Relaxed surfaces of Ti17O32 (I-4m2)

Miller indices refer to the conventional cell with roughly a = 7.7 Å, c = 19.0 Å. A slab's termination, or an adsorbate's site, needn't be the most stable one. Unless it was free, the lattice is the bulk crystal's, which may come from another functional.

A (116) slab (128 O and 68 Ti atoms, net moment 4.9 μB), relaxed in r2SCAN with the first 74 atoms held:
196
Lattice="10.87 0 0 0 18.8625 0 0 0 25.5875" pbc="T T F"
O 9.602 1.11 10.659
O 4.065 1.07 10.793
O 2.717 5.793 10.783
O 8.152 5.811 10.814
O 4.111 10.474 10.793
O 2.688 15.201 10.805
O 8.182 15.255 10.774
O 9.471 10.608 10.874
O 5.435 15.267 10.857
O 1.399 10.884 11.348
O 1.37 1.47 11.481
O 6.703 1.606 11.512
O 0.031 6.169 11.488
O 5.404 6.22 11.458
O 6.759 10.889 11.505
O 0 15.62 11.464
Ti 2.717 0.105 11.815
Ti 8.152 0.105 11.815
Ti 4.056 4.839 11.805
Ti 9.48 4.848 11.798
Ti 0 9.537 11.815
Ti 2.817 9.537 11.815
Ti 8.053 9.537 11.815
Ti 4.056 14.234 11.824
Ti 9.48 14.225 11.831
O 6.759 8.185 12.124
O 0.031 12.904 12.141
O 6.703 17.467 12.117
O 1.37 17.603 12.148
O 0 3.453 12.165
O 5.404 12.854 12.171
O 1.399 8.189 12.281
O 5.435 3.806 12.772
O 2.688 3.872 12.824
O 9.471 8.465 12.755
O 4.111 8.599 12.837
O 2.717 13.28 12.846
O 8.152 13.262 12.815
O 4.065 18.003 12.836
O 8.182 3.818 12.855
Ti 0 16.535 13.037
O 9.602 17.963 12.97
Ti 5.435 7.274 13.131
Ti 1.39 2.444 13.196
Ti 6.814 2.455 13.192
Ti 0 7.101 13.231
Ti 1.379 11.921 13.17
Ti 6.825 11.931 13.166
Ti 5.435 16.702 13.325
O 4.167 15.275 13.392
O 2.717 1.113 13.547
O 8.152 1.095 13.516
O 9.546 5.776 13.525
O 8.123 10.503 13.538
O 2.747 10.557 13.507
O 9.5 15.234 13.526
O 4.036 5.91 13.607
O 0 10.569 13.589
O 6.834 6.186 14.081
O 5.466 1.471 14.221
O 10.839 1.522 14.191
O 1.324 6.191 14.237
O 5.435 10.922 14.197
O 6.805 15.635 14.214
O 1.268 15.771 14.245
Ti 4.045 0.15 14.531
Ti 9.491 0.141 14.538
Ti 2.618 4.839 14.547
Ti 5.435 4.839 14.547
Ti 8.252 4.839 14.547
Ti 2.717 14.27 14.547
Ti 8.152 14.27 14.547
Ti 4.045 9.527 14.564
Ti 9.491 9.536 14.557
O 5.913 13.234 7.22
O 7.73 3.933 7.349
O 2.013 4.046 7.328
O 2.242 13.358 7.32
O 4.369 18.215 7.303
O 4.349 8.443 7.4
O 9.894 8.664 7.565
O 9.317 14.794 7.752
Ti 10.6 16.072 7.816
O 8.029 1.034 7.885
O 8.216 10.826 7.859
Ti 6.942 2.464 8.006
Ti 6.679 11.736 7.973
Ti 5.262 16.813 7.978
O 2.621 1.218 8.077
Ti 1.404 2.504 8.064
Ti 5.199 7.005 8.137
O 2.751 10.581 8.122
Ti 1.525 11.837 8.071
O 4.084 5.632 8.192
O 9.513 5.848 8.24
O 4.046 15.457 8.207
O 10.163 17.79 8.151
O 10.664 1.735 8.537
Ti 10.538 7.257 8.521
O 6.815 15.712 8.542
O 5.282 1.679 8.619
O 6.858 6.272 8.682
O 1.395 6.462 8.66
O 10.777 11.082 8.668
O 5.445 10.746 8.757
Ti 5.485 14.18 8.767
O 1.265 15.702 8.768
Ti 3.888 0.212 8.907
Ti 2.516 4.982 8.875
Ti 3.955 9.423 8.938
Ti 9.317 9.755 8.9
Ti 2.683 14.25 8.882
Ti 9.299 0.322 8.964
Ti 8.182 4.839 8.968
Ti 8.211 14.349 9.161
O 6.903 12.843 9.499
O 6.988 3.281 9.604
O 5.258 8.006 9.642
O 1.482 12.843 9.607
O 5.363 17.69 9.554
O 1.522 3.396 9.659
O 4.122 13.213 9.859
O 10.747 8.454 10.046
O 8.032 8.673 9.98
O 2.611 18.024 9.995
O 9.557 3.893 10.079
O 2.665 8.584 10.069
O 9.562 13.338 10.085
O 8.12 18.061 10.074
O 4.272 3.804 10.291
Ti 5.357 2.346 10.384
Ti 6.835 7.148 10.506
Ti 10.839 11.978 10.48
Ti 1.552 16.526 10.537
Ti 6.726 16.608 10.482
Ti 10.837 2.523 10.556
Ti 1.44 7.126 10.553
Ti 5.365 11.768 10.591
O 5.364 8.143 14.933
O 10.776 8.103 14.948
O 1.284 12.719 14.873
O 6.877 12.861 14.917
O 5.422 17.597 14.908
O 1.407 3.382 14.966
O 6.815 3.479 15.057
O 8.045 8.514 15.317
O 2.492 8.697 15.346
O 4.19 13.281 15.319
O 4.024 3.725 15.416
O 9.708 3.956 15.411
O 10.845 17.824 15.416
O 9.652 13.399 15.454
O 2.788 17.916 15.542
O 8.101 18.006 15.544
Ti 5.513 11.825 15.948
Ti 0.049 2.512 16.01
Ti 6.79 7.216 16.004
Ti 1.396 16.565 16.005
Ti 6.722 16.577 16.046
Ti 1.3 7.161 16.063
Ti 5.572 2.329 16.179
O 9.666 10.499 16.226
O 4.217 0.974 16.344
O 9.548 1.129 16.296
O 2.604 5.724 16.339
O 8.114 5.715 16.323
O 5.434 5.864 16.308
O 4.155 10.355 16.346
Ti 0.01 11.962 16.266
O 2.617 15.005 16.351
O 8.074 15.174 16.366
O 6.854 10.872 16.814
O 5.399 15.503 16.785
Ti 2.513 9.622 16.936
Ti 7.982 9.553 16.89
Ti 4.263 14.191 16.919
O 0.019 15.611 16.95
O 1.201 1.267 16.995
Ti 9.724 4.913 16.994
O 10.846 6.26 16.984
O 1.384 10.974 17.006
Ti 9.668 14.401 16.999
Ti 2.714 0.15 17.122
O 6.904 1.534 17.066
Ti 4.152 4.766 17.05
Ti 7.925 0.026 17.188
Ti 10.787 18.621 17.179
O 10.561 3.454 17.64
O 1.796 8.126 17.634
O 7.09 8.062 17.596
O 5.066 12.732 17.576
O 6.715 17.605 17.57
O 5.009 3.331 17.703
O 1.538 17.673 17.735
O 10.439 12.882 17.752
O 9.374 18.367 18.262
